Relaxed point defects in AlGeSe3 (R-3)

Each is one defect in a periodic cell, named by the atoms that it adds and removes. Nearby atoms may have rearranged, and its site needn't be the most stable one. Unless it was free, the lattice is the bulk crystal's, which may come from another functional.

One Se vacancy (Al14Ge14Se41), relaxed in HSE06+D3(BJ):
69
Lattice="3.144 9.076 -6.3799 -6.288 7.2608 6.3799 9.4321 1.8152 6.3799" pbc="T T T"
Ge 2.943 9.422 -4.672
Se 0.917 5.558 -1.764
Se 4.31 7.458 -1.61
Se 1.157 8.918 -1.597
Se 7.467 8.885 -1.625
Se 3.959 10.885 -1.588
Se 1.115 12.9 -1.598
Ge 3.201 5.44 -1.189
Ge 6.266 10.84 -1.164
Ge -0.007 10.902 -1.119
Al 0.166 3.812 -0.257
Al 0.012 7.273 0.002
Al 6.31 7.251 -0.018
Al 3.147 9.078 0.025
Al 9.48 9.062 0.007
Al 3.124 12.722 0.011
Al -0.062 14.534 0.028
Ge 3.131 5.426 1.135
Ge -0.005 10.883 1.2
Ge 6.313 10.91 1.16
Se 1.934 3.417 1.546
Se -0.809 5.335 1.559
Se 5.432 5.446 1.618
Se 1.989 7.416 1.62
Se 8.266 7.407 1.613
Se -1.146 8.863 1.628
Se 5.184 8.9 1.62
Se 11.453 8.918 1.558
Se 2.305 10.895 1.638
Se 8.639 10.942 1.575
Se 5.145 12.889 1.619
Se 2.001 14.337 1.629
Se -0.879 16.326 1.58
Se -1.165 12.864 1.67
Se 4.149 3.806 4.623
Se -2.298 7.237 4.731
Se 4.004 7.219 4.735
Se 1.16 9.242 4.749
Se 7.46 9.237 4.75
Se 4.29 14.686 4.728
Se 7.171 1.791 4.789
Se 7.485 5.213 4.77
Se 1.143 5.273 4.761
Se -5.158 9.212 4.775
Se -1.968 10.693 4.759
Se 4.319 10.702 4.758
Se 0.846 12.674 4.763
Se 7.133 12.711 4.778
Se 7.367 16.288 4.857
Ge 6.309 7.235 5.181
Ge -0.012 7.263 5.217
Ge 3.154 12.698 5.209
Al 6.056 3.584 6.117
Al 3.121 5.445 6.377
Al -3.161 9.015 6.371
Al 3.155 9.064 6.363
Al 0.018 10.872 6.386
Al 6.291 10.894 6.388
Al 6.298 14.57 6.389
Ge 0.005 7.249 7.536
Ge 6.312 7.222 7.498
Ge 3.16 12.69 7.528
Se 5.242 5.173 7.933
Se 2.325 7.26 7.979
Se -1.147 9.246 7.987
Se 5.155 9.207 7.982
Se 2.02 10.69 7.993
Se 5.453 12.703 8.001
Ge 3.098 9.153 12.075
